Relaxed surfaces of ZnNi2Mn3 (P-3m1)

Miller indices refer to the conventional cell with roughly a = 4.2 Å, c = 5.1 Å. A slab's termination, or an adsorbate's site, needn't be the most stable one. Unless it was free, the lattice is the bulk crystal's, which may come from another functional.

A (10-12) slab (15 Mn, 10 Ni and 5 Zn atoms, net moment 65.5 μB), relaxed in r2SCAN:
30
Lattice="4.1712 0 0 0 8.8631 0 0 0 22.7153" pbc="T T F"
Mn 2.086 1.444 7.089
Mn 2.086 7.381 7.085
Zn 0 2.993 7.17
Mn 2.086 4.56 7.179
Ni 0 0.023 7.384
Ni 0 5.946 7.374
Zn 2.086 0.013 9.219
Ni 2.086 2.993 9.24
Mn 0 1.529 9.304
Mn 0 4.462 9.273
Ni 2.086 5.941 9.279
Mn 0 7.397 9.277
Ni 0 2.984 11.334
Mn 2.086 4.435 11.319
Ni 0 0.049 11.382
Mn 2.086 1.516 11.358
Zn 0 5.948 11.358
Mn 2.086 7.46 11.396
Mn 0 1.503 13.411
Mn 0 4.499 13.438
Ni 2.086 5.955 13.437
Mn 0 7.434 13.443
Ni 2.086 0.04 13.475
Zn 2.086 3.019 13.496
Ni 0 3.009 15.331
Ni 0 5.95 15.341
Zn 0 0.039 15.545
Mn 2.086 7.335 15.536
Mn 2.086 1.588 15.627
Mn 2.086 4.515 15.631

A (0001) slab (12 Mn, 8 Ni and 4 Zn atoms, net moment 52.4 μB), relaxed in r2SCAN:
24
Lattice="4.1712 0 0 0 7.2247 0 0 0 24.5479" pbc="T T F"
Zn 0 7.174 7.372
Mn 0 4.645 8.032
Mn 2.086 1.372 8.075
Ni 2.086 6.079 8.831
Ni 0 2.36 8.997
Mn 2.086 3.649 9.589
Mn 0 7.212 9.79
Ni 2.086 1.234 10.56
Ni 0 4.795 10.552
Mn 0 2.387 11.417
Mn 2.086 6.045 11.354
Zn 2.086 3.631 12.173
Zn 0 7.206 12.375
Mn 2.086 1.225 13.131
Mn 0 4.792 13.194
Ni 0 2.379 13.988
Ni 2.086 6.042 13.996
Mn 2.086 3.625 14.758
Mn 0 7.188 14.959
Ni 2.086 1.252 15.551
Ni 0 4.758 15.717
Mn 0 2.24 16.473
Mn 2.086 6.192 16.516
Zn 2.086 3.663 17.176

A (11-20) slab (15 Mn, 10 Ni and 5 Zn atoms, net moment 65.4 μB), relaxed in r2SCAN:
30
Lattice="5.1339 0 0 0 7.2247 0 0 0 22.6224" pbc="T T F"
Mn 0.921 2.464 7.037
Mn 4.213 4.761 7.037
Zn 0 0 7.158
Mn 2.567 0 7.168
Ni 3.459 2.38 7.332
Ni 1.675 4.845 7.332
Ni 1.701 1.204 9.224
Zn 0 3.612 9.168
Mn 2.567 3.612 9.231
Ni 3.433 6.021 9.224
Mn 4.238 1.201 9.254
Mn 0.896 6.024 9.254
Zn 0 0 11.311
Mn 2.567 0 11.311
Mn 0.878 2.422 11.311
Ni 3.399 2.412 11.311
Ni 1.735 4.813 11.311
Mn 4.256 4.802 11.311
Ni 1.701 1.204 13.398
Mn 4.238 1.201 13.368
Mn 2.567 3.612 13.391
Mn 0.896 6.024 13.368
Ni 3.433 6.021 13.398
Zn 0 3.612 13.455
Ni 3.459 2.38 15.29
Ni 1.675 4.845 15.29
Zn 0 0 15.465
Mn 2.567 0 15.455
Mn 0.921 2.464 15.585
Mn 4.213 4.761 15.585

A (10-10) slab (18 Mn, 12 Ni and 6 Zn atoms, net moment 77.4 μB), relaxed in r2SCAN:
36
Lattice="5.1339 0 0 0 8.3424 0 0 0 25.1171" pbc="T T F"
Mn 2.397 4.169 7.308
Zn 2.412 0.002 7.435
Mn 4.329 2.065 8.261
Mn 4.328 6.278 8.252
Ni 1.807 2.109 8.537
Ni 1.805 6.233 8.533
Mn 0.859 0.001 9.456
Mn 0.81 4.171 9.468
Ni 3.451 -0.001 9.637
Ni 3.402 4.172 9.565
Zn 0.034 2.07 10.72
Zn 0.023 6.272 10.705
Mn 2.605 2.092 10.804
Mn 2.6 6.251 10.8
Ni 1.708 0.002 11.937
Ni 1.702 4.169 11.935
Mn 4.248 4.172 11.948
Mn 4.252 -0.001 11.975
Mn 0.882 6.258 13.142
Mn 0.886 2.085 13.169
Ni 3.432 2.088 13.183
Ni 3.426 6.255 13.18
Mn 2.534 0.006 14.317
Mn 2.529 4.165 14.313
Zn 5.1 4.186 14.398
Zn 5.111 8.327 14.412
Ni 1.683 6.257 15.48
Ni 1.732 2.085 15.552
Mn 4.324 2.086 15.649
Mn 4.275 6.256 15.661
Ni 3.329 0.024 16.584
Ni 3.327 4.147 16.58
Mn 0.805 4.192 16.856
Mn 0.806 8.322 16.865
Zn 2.722 6.255 17.682
Mn 2.737 2.088 17.809

A (10-13) slab (42 Mn, 28 Ni and 14 Zn atoms, net moment 182.9 μB), relaxed in r2SCAN:
84
Lattice="8.3424 0 0 2.0856 11.9917 0 0 0 25.1058" pbc="T T F"
Zn 8.35 0.256 7.272
Mn 2.274 1.529 7.484
Mn 6.076 1.526 7.493
Ni 8.345 2.782 7.841
Mn 2.039 4.335 7.828
Mn 6.307 4.333 7.829
Ni 4.174 3.042 7.956
Mn 2.084 7.206 8.324
Mn 6.259 7.194 8.32
Ni 4.171 5.747 8.376
Ni 8.345 5.787 8.391
Zn 4.184 8.703 8.669
Zn 8.33 8.706 8.67
Mn 6.264 10.331 8.877
Mn 2.08 10.231 8.982
Ni 4.14 11.662 9.239
Ni 8.375 11.671 9.259
Mn 4.172 1.072 9.413
Mn 8.342 1.107 9.55
Ni 2.1 2.558 9.768
Ni 6.245 2.563 9.777
Mn 8.344 3.959 9.969
Mn 4.172 4.016 10.075
Zn 2.069 5.446 10.183
Zn 6.277 5.435 10.191
Mn 4.174 6.917 10.532
Mn 8.342 6.92 10.529
Ni 2.086 8.374 10.717
Ni 6.258 8.388 10.679
Mn 4.18 9.826 10.958
Mn 8.335 9.84 10.981
Ni 6.256 11.282 11.225
Ni 2.087 11.257 11.269
Mn 2.076 0.728 11.491
Mn 6.266 0.739 11.504
Zn 4.164 2.167 11.776
Zn 8.35 2.236 11.835
Mn 2.096 3.692 12.101
Mn 6.247 3.682 12.121
Ni 8.342 5.102 12.335
Ni 4.172 5.122 12.361
Mn 2.086 6.562 12.553
Mn 6.257 6.562 12.553
Ni 8.342 8.001 12.745
Ni 4.172 8.021 12.771
Mn 2.076 9.431 13.005
Mn 6.267 9.441 12.985
Zn 4.164 10.887 13.271
Zn 8.35 10.956 13.329
Mn 4.162 0.392 13.602
Mn 8.352 0.403 13.615
Ni 2.084 1.866 13.837
Ni 6.258 1.841 13.881
Mn 4.178 3.283 14.124
Mn 8.334 3.297 14.147
Ni 2.085 4.749 14.389
Ni 6.256 4.735 14.426
Mn 4.172 6.203 14.577
Mn 8.34 6.206 14.574
Zn 2.102 7.678 14.923
Zn 6.237 7.688 14.915
Mn 8.342 9.107 15.031
Mn 4.169 9.164 15.137
Ni 2.072 10.565 15.338
Ni 6.269 10.56 15.328
Mn 2.086 0.024 15.556
Mn 6.256 0.06 15.693
Ni 4.139 1.453 15.847
Ni 8.374 1.461 15.867
Mn 2.092 2.892 16.124
Mn 6.249 2.792 16.229
Zn 4.183 4.417 16.436
Zn 8.33 4.42 16.437
Ni 4.168 7.336 16.715
Ni 8.342 7.376 16.73
Mn 2.087 5.917 16.782
Mn 6.254 5.929 16.785
Ni 8.34 10.081 17.15
Mn 2.132 8.788 17.277
Mn 6.207 8.79 17.277
Ni 4.168 10.341 17.265
Mn 6.437 11.597 17.613
Mn 10.24 11.595 17.622
Zn 2.078 0.876 17.834
